Relaxed structures: Fm-3m ThP(100) on P63/mmc Mg(0001)

6 cells of ThP(100) on 12 of Mg(0001), with [01-3] along [11-20]; the film is strained by +3.4% and −3.5% in the plane and +0.3% along its normal. The learned potential PET-MAD placed the film on the substrate, for up to three pairs of terminations. DFT then relaxed up to 6 Å on each side of the interface, with the rest of the substrate held and the rest of the film rigid, and the same atoms of each slab alone.

The interface (60 Mg, 24 P and 24 Th atoms), relaxed in r2SCAN+rVV10:
108
Lattice="-9.4253 0 0 3.1418 -10.8834 0 0 0 35.84" pbc="T T F"
Mg -4.713 -9.976 6.847
Mg -1.571 -9.976 6.847
Mg 1.571 -9.976 6.847
Mg -6.283 -7.255 6.847
Mg -3.142 -7.255 6.847
Mg 0 -7.255 6.847
Mg -7.854 -4.534 6.847
Mg -4.713 -4.534 6.847
Mg -1.571 -4.534 6.847
Mg -6.283 -1.814 6.847
Mg -3.142 -1.814 6.847
Mg 0 -1.814 6.847
Mg -6.282 -9.071 9.464
Mg -3.14 -9.071 9.464
Mg 0.001 -9.071 9.464
Mg -4.711 -6.35 9.464
Mg -1.57 -6.35 9.464
Mg 1.572 -6.35 9.464
Mg -6.282 -3.629 9.464
Mg -3.14 -3.629 9.464
Mg 0.001 -3.629 9.464
Mg -7.853 -0.908 9.464
Mg -4.711 -0.908 9.464
Mg -1.57 -0.908 9.464
Mg -4.713 -9.976 12.061
Mg -1.571 -9.976 12.061
Mg 1.571 -9.976 12.061
Mg -6.283 -7.256 12.061
Mg -3.142 -7.256 12.061
Mg 0 -7.256 12.061
Mg -7.854 -4.535 12.061
Mg -4.713 -4.535 12.061
Mg -1.571 -4.535 12.061
Mg -6.284 -1.814 12.061
Mg -3.142 -1.814 12.061
Mg 0 -1.814 12.061
Mg -6.241 -9.086 14.523
Mg -0.018 -9.03 14.62
Mg -4.66 -6.336 14.558
Mg 1.517 -6.327 14.626
Mg -3.134 -3.627 14.599
Mg -1.557 -0.956 14.577
Mg -3.162 -9.069 14.724
Mg -1.57 -6.375 14.7
Mg -6.304 -3.646 14.659
Mg 0.027 -3.607 14.7
Mg -7.868 -0.875 14.708
Mg -4.701 -0.887 14.656
Mg 1.637 -9.994 16.908
Mg -6.249 -7.285 16.88
Mg -4.708 -4.568 17.12
Mg -1.567 -4.542 17.176
Mg -6.223 -1.824 17.189
Mg -3.114 -1.801 17.182
Mg -1.521 -10.039 17.305
Mg -3.153 -7.188 17.426
Mg -7.747 -4.529 17.527
Mg -0.064 -1.845 17.481
Mg 0.087 -7.359 17.627
Mg -4.756 -9.924 17.666
Th 1.262 -10.564 20.166
Th -6.019 -6.906 20.158
P -3.167 -6.027 20.2
P -6.847 -4.213 20.239
Th -3.938 -3.29 20.221
P -1.046 -2.368 20.218
P -4.728 -0.566 20.181
P -5.245 -9.647 20.3
Th -2.374 -8.741 20.332
P 0.5 -7.814 20.287
Th -0.3 -5.096 20.315
Th -7.593 -1.482 20.318
P 1.293 -10.542 23.108
P -6.043 -6.925 23.103
P -3.949 -3.294 23.137
Th -5.261 -9.645 23.207
P -2.373 -8.734 23.193
Th 0.51 -7.823 23.207
Th -3.173 -6.012 23.173
P -0.287 -5.103 23.179
Th -6.822 -4.205 23.187
Th -1.074 -2.38 23.177
P -7.609 -1.482 23.184
Th -4.721 -0.575 23.171
Th 1.288 -10.549 26.092
P -5.26 -9.643 26.104
Th -2.377 -8.735 26.092
P 0.5 -7.83 26.104
Th -6.043 -6.922 26.092
P -3.165 -6.016 26.104
Th -0.283 -5.108 26.092
P -6.83 -4.202 26.104
Th -3.948 -3.294 26.092
P -1.071 -2.388 26.104
Th -7.613 -1.48 26.092
P -4.736 -0.574 26.104
Th -5.258 -9.651 28.881
Th 0.502 -7.838 28.881
Th -3.163 -6.024 28.881
Th -6.829 -4.21 28.881
Th -1.069 -2.396 28.881
Th -4.734 -0.582 28.881
P 1.287 -10.558 29.093
P -2.378 -8.744 29.093
P -6.044 -6.93 29.093
P -0.284 -5.116 29.093
P -3.949 -3.302 29.093
P -7.615 -1.488 29.093

The strained slab of Fm-3m ThP(100) alone (24 P and 24 Th atoms), relaxed in r2SCAN+rVV10:
48
Lattice="-9.4253 0 0 3.1418 -10.8834 0 0 0 22.4" pbc="T T F"
P -5.251 -9.64 6.729
P 0.509 -7.826 6.729
P -3.156 -6.012 6.729
P -6.822 -4.198 6.729
P -1.062 -2.385 6.729
P -4.727 -0.571 6.729
Th 1.294 -10.547 6.943
Th -2.371 -8.733 6.943
Th -6.036 -6.919 6.943
Th -0.276 -5.105 6.943
Th -3.942 -3.291 6.943
Th -7.607 -1.477 6.943
P 1.293 -10.544 9.744
Th -5.252 -9.637 9.75
P -2.372 -8.73 9.744
Th 0.508 -7.823 9.75
P -6.037 -6.916 9.744
Th -3.158 -6.01 9.75
P -0.277 -5.102 9.744
Th -6.823 -4.196 9.75
P -3.943 -3.288 9.744
Th -1.063 -2.382 9.75
P -7.608 -1.474 9.744
Th -4.728 -0.568 9.75
Th 1.293 -10.542 12.647
Th -2.373 -8.728 12.647
Th -6.038 -6.915 12.647
Th -0.278 -5.101 12.647
Th -3.944 -3.287 12.647
Th -7.609 -1.473 12.647
P -5.255 -9.636 12.659
P 0.505 -7.823 12.659
P -3.161 -6.009 12.659
P -6.826 -4.195 12.659
P -1.066 -2.381 12.659
P -4.732 -0.567 12.659
Th -5.253 -9.644 15.436
Th 0.507 -7.831 15.436
Th -3.159 -6.017 15.436
Th -6.824 -4.203 15.436
Th -1.064 -2.389 15.436
Th -4.73 -0.575 15.436
P 1.291 -10.551 15.648
P -2.374 -8.737 15.648
P -6.039 -6.923 15.648
P -0.28 -5.109 15.648
P -3.945 -3.295 15.648
P -7.61 -1.481 15.648
